Relaxed point defects in TaInIrLi (F-43m)

Each is one defect in a periodic cell, named by the atoms that it adds and removes. Nearby atoms may have rearranged, and its site needn't be the most stable one. Unless it was free, the lattice is the bulk crystal's, which may come from another functional.

Ir in place of one In atom (In12Ir14Li13Ta13, charge +2, atomic moments summing to 1.8 μB), relaxed in r2SCAN:
52
Lattice="9.4761 -3.1587 0 0 -9.4761 -3.1587 -3.1587 0 -9.4761" pbc="T T T"
Li 4.711 -11.077 -11.093
Li 1.593 -7.887 -11.099
Ir -1.57 -7.816 -11.059
Ir 4.739 -7.893 -11.039
In 3.167 -9.505 -9.487
Ta 6.289 -9.485 -9.528
Ta 0.023 -9.382 -9.46
In 6.336 -6.333 -9.46
In 3.131 -3.18 -9.509
Ta -0.022 -3.096 -9.48
Ir 0.049 -6.473 -9.422
Ta 3.145 -6.345 -9.426
Ir -1.464 -4.843 -8.021
Ir 4.75 -11.073 -7.901
Li -1.624 -7.902 -7.879
Li 4.718 -7.93 -7.902
Li 1.54 -4.734 -7.931
Ir 4.738 -4.728 -7.917
Ir 1.567 -1.557 -7.914
Li -1.559 -1.508 -7.882
Ir 1.659 -7.935 -7.837
In -0.006 -9.5 -6.313
Ta 3.175 -9.489 -6.315
In 6.338 -9.456 -6.346
Ta 0.054 -6.34 -6.332
In 3.189 -6.301 -6.312
Ta 6.334 -6.317 -6.335
Ta 3.151 -3.158 -6.341
In 6.323 -3.157 -6.349
In -0.017 -3.149 -6.335
Ir 7.881 -11.059 -4.75
Li 4.751 -11.024 -4.757
Li 1.588 -7.924 -4.784
Li 7.897 -7.899 -4.755
Ir 1.578 -4.73 -4.754
Li 4.749 -4.729 -4.774
Ir 4.773 -7.873 -4.746
Ir 7.877 -4.722 -4.742
Li 1.573 -1.574 -4.749
Ta 0.004 -9.462 -3.171
Ta 6.317 -9.468 -3.173
In 3.159 -9.444 -3.172
In -0.018 -6.307 -3.191
Ta 3.122 -6.307 -3.206
Ta -0.002 -3.163 -3.153
In 3.162 -3.167 -3.16
Ta 6.31 -3.165 -3.156
In 6.314 -6.291 -3.138
Ir 1.584 -1.576 -1.564
Li 1.646 -4.805 -1.525
Ir 4.584 -4.845 -1.467
Li 7.907 -4.762 -1.544

Ir in place of one In atom (In12Ir14Li13Ta13, charge +4, atomic moments summing to 1.9 μB), loosely relaxed in r2SCAN:
52
Lattice="9.4761 -3.1587 0 0 -9.4761 -3.1587 -3.1587 0 -9.4761" pbc="T T T"
Li 4.683 -11.076 -11.082
Li 1.572 -7.892 -11.055
Ir 4.731 -7.897 -11.038
Ir -1.414 -7.721 -10.886
Ta 0.011 -9.549 -9.465
In 3.135 -9.491 -9.471
Ta 6.248 -9.469 -9.469
Ta 3.206 -6.324 -9.489
In 6.339 -6.326 -9.481
In 3.146 -3.176 -9.512
Ta -0.014 -3.113 -9.486
Ir 0.033 -6.296 -9.442
Ir 1.501 -7.827 -7.983
Ir -1.506 -4.825 -7.99
Ir 4.739 -11.059 -7.901
Li -1.572 -7.892 -7.916
Li 4.713 -7.904 -7.887
Li 1.583 -4.728 -7.9
Ir 4.753 -4.734 -7.917
Li -1.594 -1.596 -7.904
Ir 1.562 -1.585 -7.909
In 3.156 -6.325 -6.35
In 6.339 -3.138 -6.359
In 0.011 -9.485 -6.335
Ta 3.153 -9.48 -6.328
In 6.33 -9.477 -6.322
Ta -0.002 -6.325 -6.276
Ta 6.327 -6.333 -6.332
In -0.012 -3.192 -6.329
Ta 3.16 -3.172 -6.338
Li 4.738 -11.037 -4.758
Li 1.584 -7.91 -4.773
Ir 4.734 -7.884 -4.759
Li 4.769 -4.722 -4.803
Ir 7.891 -4.741 -4.755
Ir 7.914 -11.061 -4.731
Li 7.889 -7.911 -4.712
Ir 1.574 -4.76 -4.739
Li 1.598 -1.643 -4.729
Ta 6.307 -9.476 -3.162
Ta 3.174 -6.302 -3.233
In 6.317 -6.312 -3.162
Ta 0.005 -3.175 -3.162
In 3.175 -3.176 -3.164
Ta 6.325 -3.158 -3.173
In 3.139 -9.438 -3.146
In 0.014 -6.347 -3.127
Li 1.597 -4.761 -1.57
Li 7.922 -4.743 -1.602
Ir 1.596 -1.561 -1.575
Ir 4.635 -4.84 -1.497
Ta 0.002 -0.003 -0.014

Ir in place of one In atom (In12Ir14Li13Ta13, charge +3, atomic moments summing to 2.7 μB), relaxed in r2SCAN:
52
Lattice="9.4761 -3.1587 0 0 -9.4761 -3.1587 -3.1587 0 -9.4761" pbc="T T T"
Li 4.698 -11.073 -11.068
Li 1.567 -7.887 -11.044
Ir 4.731 -7.898 -11.03
Ir -1.476 -7.788 -10.938
Ta -0.005 -9.539 -9.476
In 3.129 -9.486 -9.468
Ta 6.264 -9.484 -9.468
Ir 0.041 -6.272 -9.494
Ta 3.19 -6.302 -9.499
In 6.339 -6.323 -9.482
In 3.157 -3.166 -9.504
Ta 0.006 -3.142 -9.492
Ir 1.492 -7.822 -7.98
Ir -1.528 -4.812 -7.963
Ir 4.733 -11.051 -7.905
Li -1.548 -7.872 -7.945
Li 4.716 -7.902 -7.91
Li 1.578 -4.751 -7.904
Ir 4.748 -4.74 -7.909
Li -1.587 -1.604 -7.909
Ir 1.564 -1.59 -7.901
In 0.009 -9.478 -6.334
Ta 3.148 -9.471 -6.327
In 6.323 -9.482 -6.323
Ta -0.009 -6.328 -6.277
In 3.153 -6.329 -6.341
Ta 6.327 -6.336 -6.334
In -0.007 -3.191 -6.327
Ta 3.158 -3.178 -6.331
In 6.328 -3.154 -6.339
Li 4.739 -11.05 -4.758
Ir 4.735 -7.887 -4.752
Li 4.758 -4.741 -4.776
Ir 7.9 -4.744 -4.752
Ir 7.913 -11.053 -4.73
Li 1.59 -7.896 -4.745
Li 7.889 -7.911 -4.72
Ir 1.572 -4.761 -4.735
Li 1.592 -1.63 -4.735
Ta 0.012 -9.471 -3.158
In 3.148 -9.457 -3.151
Ta 6.308 -9.477 -3.154
Ta 3.183 -6.299 -3.192
In 6.331 -6.316 -3.168
Ta 0.009 -3.173 -3.158
In 3.171 -3.167 -3.168
Ta 6.329 -3.156 -3.176
In 0.004 -6.336 -3.13
Li 1.59 -4.772 -1.566
Li 7.925 -4.735 -1.594
Ir 1.592 -1.559 -1.579
Ir 4.687 -4.8 -1.539

In in place of one Ir atom (In14Ir12Li13Ta13, charge +2), loosely relaxed in r2SCAN:
52
Lattice="9.4761 -3.1587 0 0 -9.4761 -3.1587 -3.1587 0 -9.4761" pbc="T T T"
Li 4.715 -11.056 -11.078
Li 1.587 -7.924 -11.051
In -1.508 -7.965 -11.031
Ir 4.709 -7.864 -11.05
In 3.171 -9.471 -9.476
In 0.041 -6.276 -9.453
Ta 3.156 -6.317 -9.485
In 6.316 -6.321 -9.491
Ta 0.001 -3.158 -9.486
In 3.146 -3.158 -9.491
Ta 6.249 -9.403 -9.42
Ta 0.169 -9.657 -9.325
Ir 4.739 -11.035 -7.904
Li -1.561 -7.903 -7.902
Ir 1.586 -7.871 -7.887
Li 4.683 -7.852 -7.858
Ir -1.599 -4.729 -7.917
Li 1.604 -4.726 -7.889
Ir 4.736 -4.735 -7.921
Li -1.566 -1.589 -7.9
Ir 1.599 -1.592 -7.892
In 0.004 -9.474 -6.318
Ta 3.157 -9.471 -6.327
In 6.314 -9.471 -6.322
Ta -0.004 -6.307 -6.313
In 3.148 -6.297 -6.316
Ta 6.319 -6.316 -6.332
In -0.006 -3.181 -6.329
Ta 3.154 -3.158 -6.329
In 6.282 -3.18 -6.3
Li 4.776 -11.085 -4.782
Li 7.878 -7.889 -4.765
Ir 1.575 -4.693 -4.755
Li 4.764 -4.705 -4.778
Ir 7.882 -11.047 -4.748
Li 1.582 -7.888 -4.745
Ir 4.731 -7.88 -4.74
Ir 7.876 -4.745 -4.742
Li 1.654 -1.657 -4.681
In 3.221 -9.534 -3.205
Ta 6.325 -9.469 -3.167
In -0.013 -6.269 -3.168
In 6.323 -6.331 -3.175
Ta 3.281 -6.233 -3.227
In 3.173 -3.15 -3.159
Ta -0.012 -3.144 -3.176
Ta 6.331 -3.15 -3.167
Li 7.834 -4.796 -1.639
Li 1.569 -4.707 -1.61
Ir 4.745 -4.735 -1.602
Ir 1.573 -1.574 -1.576
Ta 9.374 -3.262 -0.087

In in place of one Ir atom (In14Ir12Li13Ta13, charge -2, atomic moments summing to 2.8 μB), loosely relaxed in r2SCAN:
52
Lattice="9.4761 -3.1587 0 0 -9.4761 -3.1587 -3.1587 0 -9.4761" pbc="T T T"
Li 4.755 -11.06 -11.066
In -1.654 -7.963 -11.131
Li 1.59 -7.922 -11.073
Ir 4.691 -7.857 -11.068
In 3.151 -9.473 -9.474
In -0.014 -6.32 -9.474
Ta 3.141 -6.316 -9.465
In 6.308 -6.334 -9.473
Ta 0.012 -3.157 -9.473
In 3.172 -3.145 -9.475
Ta 0.067 -9.541 -9.411
Ta 6.235 -9.394 -9.411
Ir 4.702 -11.069 -7.877
Li -1.58 -7.893 -7.876
Li 4.687 -7.864 -7.866
Ir 4.701 -4.761 -7.879
Ir -1.556 -4.682 -7.858
Li 1.586 -4.738 -7.9
Li -1.596 -1.577 -7.912
Ir 1.604 -1.589 -7.91
Ir 1.614 -7.856 -7.846
In 6.305 -9.464 -6.353
In 0.002 -9.481 -6.335
Ta 3.155 -9.481 -6.324
Ta 0.002 -6.291 -6.32
In 3.15 -6.301 -6.274
Ta 6.304 -6.31 -6.32
Ta 3.16 -3.156 -6.32
In 6.288 -3.184 -6.28
In 0.007 -3.125 -6.316
Li 4.759 -11.073 -4.771
Ir 7.864 -11.018 -4.783
Ir 4.755 -7.921 -4.766
Li 7.864 -7.879 -4.782
Li 1.567 -7.911 -4.736
Ir 7.864 -4.764 -4.701
Ir 1.554 -4.686 -4.749
Li 4.743 -4.726 -4.742
Li 1.615 -1.622 -4.715
In 3.184 -9.52 -3.208
Ta 6.317 -9.474 -3.178
In -0.044 -6.269 -3.192
In 6.273 -6.33 -3.172
Ta 3.213 -6.24 -3.212
Ta -0.016 -3.155 -3.175
In 3.175 -3.178 -3.154
Ta 6.318 -3.164 -3.151
Li 7.828 -4.845 -1.642
Li 1.558 -4.71 -1.595
Ir 1.58 -1.62 -1.615
Ir 4.776 -4.696 -1.547
Ta 9.33 -3.308 -0.157

In in place of one Ir atom (In14Ir12Li13Ta13, charge -4, atomic moments summing to 1.5 μB), loosely relaxed in r2SCAN:
52
Lattice="9.4761 -3.1587 0 0 -9.4761 -3.1587 -3.1587 0 -9.4761" pbc="T T T"
Li 4.706 -11.052 -11.054
Li 1.589 -7.949 -11.071
Ir 4.683 -7.835 -11.098
In -1.483 -7.996 -11.003
In 3.167 -9.473 -9.49
Ta 6.277 -9.433 -9.469
In 0.018 -6.279 -9.461
Ta 3.16 -6.313 -9.466
In 6.307 -6.321 -9.478
Ta 0.023 -3.148 -9.478
In 3.21 -3.136 -9.49
Ta 0.12 -9.59 -9.367
Ir 4.683 -11.075 -7.877
Li -1.561 -7.903 -7.891
Ir 1.628 -7.855 -7.86
Li 4.719 -7.886 -7.901
Ir 4.697 -4.764 -7.873
Ir -1.549 -4.677 -7.867
Li 1.607 -4.721 -7.894
Li -1.557 -1.589 -7.901
Ir 1.601 -1.604 -7.924
In 6.303 -9.459 -6.396
In 0.007 -9.478 -6.313
Ta 3.166 -9.486 -6.329
Ta -0.002 -6.285 -6.323
In 3.16 -6.302 -6.269
Ta 6.306 -6.305 -6.322
Ta 3.165 -3.162 -6.317
In 6.29 -3.17 -6.297
In 0.005 -3.132 -6.318
Li 4.778 -11.073 -4.774
Ir 7.842 -10.994 -4.828
Li 1.586 -7.898 -4.776
Ir 4.775 -7.933 -4.786
Li 7.876 -7.895 -4.77
Ir 1.54 -4.675 -4.765
Ir 7.865 -4.767 -4.698
Li 4.729 -4.73 -4.734
Li 1.636 -1.654 -4.692
In 3.186 -9.516 -3.233
Ta 6.332 -9.467 -3.197
In 0.012 -6.342 -3.151
Ta 3.201 -6.265 -3.178
In 6.264 -6.316 -3.171
Ta -0.024 -3.162 -3.177
In 3.171 -3.194 -3.157
Ta 6.323 -3.163 -3.165
Li 7.886 -4.78 -1.607
Li 1.546 -4.68 -1.599
Ir 4.787 -4.677 -1.551
Ir 1.59 -1.623 -1.63
Ta 9.434 -3.218 -0.047

In in place of one Ir atom (In14Ir12Li13Ta13, charge +1, atomic moments summing to 0.7 μB), loosely relaxed in r2SCAN:
52
Lattice="9.4761 -3.1587 0 0 -9.4761 -3.1587 -3.1587 0 -9.4761" pbc="T T T"
Li 4.72 -11.06 -11.08
In -1.495 -7.972 -11.055
Ir 4.712 -7.865 -11.06
Li 1.578 -7.924 -11.049
In 3.181 -9.472 -9.478
Ta 3.153 -6.32 -9.478
In 6.316 -6.33 -9.484
Ta 0.005 -3.158 -9.479
In 3.156 -3.154 -9.483
Ta 6.273 -9.426 -9.441
In 0.021 -6.265 -9.448
Ta 0.161 -9.643 -9.326
Ir 4.713 -11.044 -7.875
Li -1.56 -7.904 -7.903
Ir 1.588 -7.878 -7.886
Li 4.694 -7.863 -7.865
Ir -1.588 -4.709 -7.89
Li 1.601 -4.727 -7.886
Ir 4.724 -4.748 -7.907
Li -1.571 -1.57 -7.9
Ir 1.597 -1.58 -7.894
In -0.002 -9.473 -6.318
Ta 3.161 -9.475 -6.324
In 6.315 -9.471 -6.33
Ta 0 -6.301 -6.315
In 3.146 -6.301 -6.311
Ta 6.317 -6.308 -6.329
In -0.005 -3.163 -6.327
Ta 3.157 -3.162 -6.324
In 6.268 -3.149 -6.3
Li 4.777 -11.088 -4.778
Ir 4.744 -7.883 -4.753
Li 7.879 -7.888 -4.765
Ir 1.561 -4.694 -4.762
Li 4.761 -4.702 -4.777
Ir 7.886 -11.031 -4.748
Li 1.582 -7.894 -4.741
Ir 7.871 -4.739 -4.736
Li 1.665 -1.66 -4.683
In 3.222 -9.526 -3.222
Ta 6.328 -9.468 -3.171
In -0.002 -6.273 -3.164
In 6.317 -6.326 -3.173
Ta 3.292 -6.243 -3.238
In 3.169 -3.172 -3.152
Ta 6.324 -3.153 -3.161
Ta -0.017 -3.142 -3.18
Li 7.828 -4.803 -1.628
Li 1.56 -4.701 -1.617
Ir 4.757 -4.727 -1.581
Ir 1.572 -1.586 -1.587
Ta 9.368 -3.284 -0.123

In in place of one Ir atom (In14Ir12Li13Ta13, charge -1, atomic moments summing to 3.5 μB), loosely relaxed in r2SCAN:
52
Lattice="9.4761 -3.1587 0 0 -9.4761 -3.1587 -3.1587 0 -9.4761" pbc="T T T"
Li 4.729 -11.056 -11.063
In -1.591 -7.896 -11.072
Li 1.585 -7.916 -11.067
Ir 4.692 -7.863 -11.067
In 3.146 -9.477 -9.478
Ta 3.149 -6.317 -9.473
In 6.304 -6.324 -9.479
Ta 0.002 -3.158 -9.479
In 3.169 -3.15 -9.48
Ta 0.074 -9.557 -9.406
Ta 6.219 -9.39 -9.404
In 0.017 -6.291 -9.449
Ir 4.701 -11.067 -7.883
Li -1.58 -7.898 -7.886
Ir 1.594 -7.872 -7.865
Li 4.682 -7.864 -7.859
Ir 4.705 -4.753 -7.884
Ir -1.573 -4.7 -7.875
Li 1.592 -4.727 -7.891
Li -1.583 -1.6 -7.905
Ir 1.588 -1.595 -7.909
In -0.003 -9.484 -6.324
Ta 3.152 -9.488 -6.323
In 6.302 -9.472 -6.349
Ta -0.007 -6.302 -6.321
In 3.146 -6.308 -6.295
Ta 6.304 -6.312 -6.322
Ta 3.155 -3.158 -6.323
In 6.295 -3.179 -6.294
In -0.004 -3.146 -6.317
Li 4.755 -11.081 -4.769
Ir 7.859 -11.03 -4.783
Li 1.57 -7.903 -4.754
Ir 4.75 -7.918 -4.771
Li 7.86 -7.886 -4.779
Ir 1.553 -4.704 -4.754
Li 4.752 -4.717 -4.766
Ir 7.868 -4.762 -4.71
Li 1.611 -1.638 -4.707
In 3.174 -9.513 -3.208
Ta 6.309 -9.476 -3.178
In -0.048 -6.287 -3.195
In 6.283 -6.33 -3.174
Ta 3.231 -6.23 -3.229
Ta -0.018 -3.162 -3.17
In 3.163 -3.177 -3.158
Ta 6.314 -3.165 -3.159
Li 7.847 -4.808 -1.635
Li 1.556 -4.724 -1.592
Ir 4.76 -4.71 -1.563
Ir 1.577 -1.614 -1.611
Ta 9.38 -3.26 -0.094

In in place of one Ir atom (In14Ir12Li13Ta13, charge -3, atomic moments summing to 2.1 μB), loosely relaxed in r2SCAN:
52
Lattice="9.4761 -3.1587 0 0 -9.4761 -3.1587 -3.1587 0 -9.4761" pbc="T T T"
Li 4.752 -11.059 -11.067
In -1.669 -8 -11.144
Li 1.603 -7.931 -11.074
Ir 4.697 -7.856 -11.067
In 3.152 -9.475 -9.474
In -0.03 -6.336 -9.488
Ta 3.138 -6.315 -9.46
In 6.307 -6.336 -9.47
Ta 0.011 -3.162 -9.47
In 3.174 -3.145 -9.473
Ta 0.051 -9.537 -9.433
Ta 6.257 -9.402 -9.44
Ir 4.69 -11.071 -7.869
Li -1.58 -7.894 -7.867
Li 4.692 -7.875 -7.876
Ir 4.702 -4.762 -7.876
Ir -1.549 -4.674 -7.853
Li 1.579 -4.743 -7.899
Li -1.599 -1.578 -7.917
Ir 1.6 -1.586 -7.918
Ir 1.631 -7.848 -7.843
In 6.304 -9.461 -6.367
In 0.009 -9.476 -6.338
Ta 3.16 -9.479 -6.315
Ta 0.003 -6.286 -6.321
In 3.153 -6.295 -6.259
Ta 6.304 -6.311 -6.317
Ta 3.161 -3.157 -6.316
In 6.284 -3.178 -6.276
In 0.009 -3.115 -6.316
Li 4.763 -11.072 -4.768
Ir 7.857 -11.014 -4.787
Ir 4.767 -7.923 -4.772
Li 7.868 -7.881 -4.785
Li 1.567 -7.911 -4.732
Ir 7.863 -4.762 -4.698
Ir 1.548 -4.67 -4.75
Li 4.734 -4.734 -4.733
Li 1.617 -1.605 -4.715
In 3.188 -9.513 -3.212
Ta 6.324 -9.475 -3.183
In -0.031 -6.266 -3.187
Ta 3.204 -6.25 -3.176
In 6.271 -6.33 -3.169
Ta 6.317 -3.165 -3.154
Ta -0.02 -3.148 -3.18
In 3.177 -3.185 -3.149
Li 7.828 -4.846 -1.647
Li 1.546 -4.689 -1.604
Ir 1.577 -1.625 -1.616
Ir 4.78 -4.697 -1.536
Ta 9.325 -3.312 -0.147

In in place of one Ir atom (In14Ir12Li13Ta13, charge -5, atomic moments summing to 0.7 μB), loosely relaxed in r2SCAN:
52
Lattice="9.4761 -3.1587 0 0 -9.4761 -3.1587 -3.1587 0 -9.4761" pbc="T T T"
In -1.539 -8.019 -11.062
Li 1.59 -7.949 -11.085
Ir 4.681 -7.837 -11.094
Li 4.723 -11.059 -11.046
In 3.161 -9.469 -9.485
Ta 6.272 -9.429 -9.465
In 0.007 -6.306 -9.475
Ta 3.156 -6.308 -9.46
In 6.306 -6.323 -9.471
Ta 0.028 -3.151 -9.474
In 3.22 -3.132 -9.485
Ta 0.113 -9.567 -9.385
Ir 4.681 -11.077 -7.879
Li -1.556 -7.897 -7.888
Li 4.721 -7.883 -7.895
Ir 4.692 -4.767 -7.858
Ir -1.536 -4.661 -7.854
Li 1.605 -4.723 -7.899
Li -1.562 -1.582 -7.905
Ir 1.615 -1.599 -7.928
Ir 1.649 -7.843 -7.836
In 6.304 -9.456 -6.399
In 0.014 -9.484 -6.326
Ta 3.167 -9.488 -6.33
Ta 0.003 -6.278 -6.324
In 3.163 -6.297 -6.253
Ta 6.308 -6.302 -6.315
Ta 3.168 -3.161 -6.317
In 6.304 -3.172 -6.29
In 0.013 -3.112 -6.314
Li 4.78 -11.072 -4.774
Ir 7.85 -10.991 -4.834
Li 1.581 -7.903 -4.77
Ir 4.781 -7.934 -4.782
Li 7.874 -7.893 -4.771
Ir 1.541 -4.667 -4.759
Ir 7.859 -4.774 -4.683
Li 4.732 -4.726 -4.717
Li 1.625 -1.645 -4.702
In 3.188 -9.52 -3.232
Ta 6.336 -9.469 -3.196
In 0 -6.33 -3.155
Ta 3.195 -6.265 -3.182
In 6.255 -6.319 -3.163
Ta -0.025 -3.161 -3.178
In 3.181 -3.197 -3.154
Ta 6.329 -3.161 -3.161
Li 7.881 -4.805 -1.614
Li 1.547 -4.683 -1.594
Ir 1.594 -1.633 -1.637
Ir 4.804 -4.665 -1.534
Ta 9.402 -3.252 -0.097

Ir in place of one Li atom (In27Ir28Li26Ta27, charge +2), relaxed in r2SCAN:
108
Lattice="-9.4761 0 9.4761 0 9.4761 9.4761 -9.4761 9.4761 0" pbc="T T T"
Li -1.577 1.576 1.58
Li -4.735 4.735 1.586
Li -7.896 7.895 1.579
Ta -3.157 0.009 3.158
Ta -6.315 3.165 3.161
In -3.159 3.158 3.163
Ta -9.471 6.327 3.159
In -6.314 6.313 3.163
In -9.475 9.474 3.167
Ta -6.319 9.476 3.158
Li -4.736 1.581 4.739
Li -7.889 4.735 4.741
Ir -4.734 4.727 4.741
Li -1.582 4.736 4.738
Li -11.042 7.904 4.746
Ir -7.892 7.882 4.741
Li -4.736 7.887 4.74
Ir -11.055 11.045 4.74
Li -7.905 11.04 4.745
Ta -6.318 0.01 6.32
Ta -9.47 3.164 6.321
In -6.313 3.158 6.318
Ta -3.159 3.166 6.318
Ta -12.624 6.327 6.328
In -9.474 6.316 6.324
Ta -6.317 6.323 6.319
In -3.158 6.312 6.319
In -12.636 9.47 6.317
Ta -9.477 9.486 6.323
In -6.316 9.472 6.321
Ta -3.156 9.475 6.321
In -9.472 12.636 6.315
Li -7.895 1.576 7.898
Li -11.042 4.738 7.91
Ir -7.89 4.725 7.899
Li -4.737 4.736 7.893
Li -14.205 7.904 7.909
Ir -11.051 7.889 7.902
Li -7.895 7.895 7.899
Ir -4.733 7.882 7.9
Li -1.576 7.895 7.899
Ir -14.212 11.045 7.897
Ir -7.891 11.049 7.897
Li -4.74 11.041 7.909
Li -11.056 11.056 7.896
Ir -11.054 14.202 7.898
Li -7.905 14.204 7.909
Ta -9.475 0.006 9.477
Ta -12.632 3.164 9.482
In -9.474 3.16 9.478
Ta -6.318 3.164 9.472
Ta -15.795 6.327 9.482
In -12.629 6.317 9.479
Ta -9.475 6.327 9.477
In -6.319 6.317 9.48
Ta -3.157 6.326 9.473
In -15.786 9.474 9.478
Ta -12.631 9.486 9.476
In -9.475 9.479 9.478
Ta -6.32 9.485 9.478
In -3.161 9.474 9.479
In -12.638 12.637 9.481
Ta -9.476 12.638 9.476
In -6.311 12.634 9.477
In -9.475 15.784 9.479
Li -7.906 4.739 11.046
Li -4.742 7.904 11.046
Ir -17.382 11.032 11.047
Li -14.207 11.041 11.047
Li -11.043 14.205 11.048
Ir -11.039 17.373 11.046
Ir -11.053 4.724 11.061
Ir -14.212 7.882 11.06
Li -11.052 7.895 11.056
Ir -7.897 7.892 11.057
Ir -4.733 11.045 11.062
Ir -11.056 11.05 11.063
Li -7.893 11.055 11.058
Ir -14.219 14.207 11.081
Ir -7.891 14.203 11.061
Ta -9.48 3.164 12.634
Ta -12.634 6.323 12.636
In -9.473 6.317 12.634
Ta -6.327 6.33 12.625
In -12.632 9.473 12.637
Ta -9.475 9.485 12.632
In -6.314 9.47 12.638
In -15.834 12.587 12.595
Ta -12.635 12.638 12.637
In -9.476 12.635 12.641
In -12.588 15.834 12.593
Ir -11.052 7.882 14.219
Li -7.905 7.903 14.21
Li -11.043 11.041 14.211
Ir -7.89 11.045 14.219
Ir -14.21 11.054 14.218
Ir -17.347 14.207 14.209
Ir -14.213 14.224 14.215
Ir -11.071 14.204 14.225
Ir -14.213 17.331 14.217
Ta -9.48 6.326 15.796
In -9.474 9.474 15.791
Ta -15.792 12.637 15.795
In -12.59 12.587 15.838
In -15.836 15.834 15.842
Ir -11.04 11.032 17.388
Ir -14.203 14.203 17.357
Ir -17.383 17.373 17.389

Ta in place of one In atom (In26Ir27Li27Ta28, charge +2), relaxed in r2SCAN:
108
Lattice="-9.4761 0 9.4761 0 9.4761 9.4761 -9.4761 9.4761 0" pbc="T T T"
Li -1.6 1.575 1.57
Li -4.737 4.741 1.578
Li -7.904 7.875 1.572
In -9.47 9.486 3.137
Ta -3.161 0.012 3.161
Ta -6.318 3.167 3.158
In -3.166 3.16 3.158
Ta -0.035 3.168 3.156
Ta -9.475 6.325 3.161
In -6.316 6.309 3.159
Ta -6.318 9.448 3.159
Li -4.737 1.581 4.738
Li -7.896 4.741 4.738
Ir -4.736 4.731 4.74
Li -1.6 4.748 4.744
Li -11.055 7.901 4.733
Ir -7.895 7.893 4.739
Li -4.73 7.875 4.745
Ir -11.054 11.05 4.74
Li -7.922 11.032 4.762
Ta -6.315 0.012 6.315
Ta -9.475 3.173 6.315
In -6.318 3.16 6.31
Ta -3.161 3.167 6.315
Ta -12.631 6.332 6.321
In -9.477 6.321 6.319
Ta -6.322 6.325 6.314
In -3.166 6.31 6.31
Ta -0.013 6.337 6.329
In -12.633 9.478 6.319
Ta -9.479 9.485 6.319
In -6.295 9.485 6.312
Ta -3.144 9.468 6.331
In -9.469 12.657 6.31
Ta -6.315 12.643 6.351
Li -7.905 1.575 7.876
Li -11.055 4.735 7.896
Ir -7.897 4.734 7.9
Li -4.732 4.748 7.876
Li -14.218 7.902 7.896
Ir -11.054 7.893 7.898
Li -7.892 7.901 7.896
Ir -4.719 7.891 7.898
Li -1.578 7.893 7.897
Ir -14.213 11.05 7.9
Ir -7.895 11.05 7.898
Li -11.055 11.063 7.896
Li -4.729 11.051 7.917
Ir -11.054 14.228 7.898
Li -7.902 14.224 7.918
Ta -6.32 3.168 9.442
In -9.471 3.139 9.481
Ta -12.637 3.173 9.477
Ta -15.79 6.325 9.477
In -12.633 6.321 9.475
Ta -9.481 6.333 9.47
In -6.297 6.315 9.482
Ta -3.146 6.336 9.464
In -15.815 9.486 9.482
Ta -12.632 9.485 9.472
In -9.477 9.478 9.475
Ta -6.321 9.488 9.477
In -3.166 9.485 9.484
Ta -0.014 9.469 9.463
Ta -9.475 12.642 9.477
In -6.316 12.636 9.485
In -12.641 12.657 9.483
In -9.467 15.786 9.484
Li -7.927 4.768 11.024
Li -4.731 7.919 11.048
Li -14.185 11.028 11.027
Li -11.033 14.224 11.049
Ir -11.054 17.367 11.038
Ir -11.053 4.734 11.056
Ir -14.213 7.894 11.057
Li -11.055 7.902 11.059
Ir -7.898 7.891 11.055
Ir -11.055 11.05 11.057
Ir -4.737 11.049 11.058
Li -7.897 11.058 11.055
Ir -7.895 14.208 11.057
Ir -17.263 11.165 11.165
Ir -14.326 14.1 11.169
Ta -12.637 6.325 12.63
Ta -6.318 6.357 12.634
Ta -9.475 9.488 12.631
In -6.317 9.483 12.635
Ta -15.791 12.629 12.636
Ta -12.6 12.643 12.636
In -9.467 12.636 12.636
In -12.64 15.791 12.615
In -9.47 6.315 12.655
In -12.64 9.485 12.658
Ir -14.32 11.162 14.109
Ir -17.259 14.101 14.102
Ir -11.055 7.891 14.234
Li -7.904 7.919 14.221
Ir -7.894 11.05 14.216
Li -11.034 11.051 14.222
Li -14.184 14.245 14.244
Ir -11.055 14.209 14.217
Ir -14.21 17.367 14.218
In -9.468 9.485 15.786
In -12.639 12.615 15.788
In -15.813 15.79 15.787
Ir -11.054 11.035 17.374
Ir -14.211 14.21 17.373
Ir -17.389 17.367 17.375
